Relaxed crystal structures

PbMo6S8 (R-3), relaxed in PBE:
{"group": "R-3", "cell": {"a": 9.296, "c": 11.562}, "sites": [["Pb", "3a", 0, 0, 0], ["Mo", "18f", 0.0136, 0.1732, 0.4026], ["S", "6c", 0, 0, 0.2448], ["S", "18f", 0.0114, 0.3767, 0.2505]]}

Cu2Sc6S7 (R-3), relaxed in PBE:
{"group": "R-3", "cell": {"a": 9.9, "c": 9.261}, "sites": [["S", "3a", 0, 0, 0], ["Cu", "6c", 0, 0, 0.3625], ["Sc", "18f", 0.4401, 0.1528, 0.4896], ["S", "18f", 0.4207, 0.1337, -0.0046]]}

BaZr6S8 (R-3), relaxed in PBE:
{"group": "R-3", "cell": {"a": 10.198, "c": 12.119}, "sites": [["Ba", "3a", 0, 0, 0], ["Zr", "18f", 0.0234, 0.2022, 0.3944], ["S", "6c", 0, 0, 0.2587], ["S", "18f", 0.0226, 0.3906, 0.256]]}

BaTi6S8 (R-3), no spin, relaxed in PBE:
{"group": "R-3", "cell": {"a": 9.587, "c": 11.612}, "sites": [["Ba", "3a", 0, 0, 0], ["Ti", "18f", 0.0215, 0.1991, 0.3964], ["S", "6c", 0, 0, 0.2625], ["S", "18f", 0.0248, 0.3852, 0.2537]]}
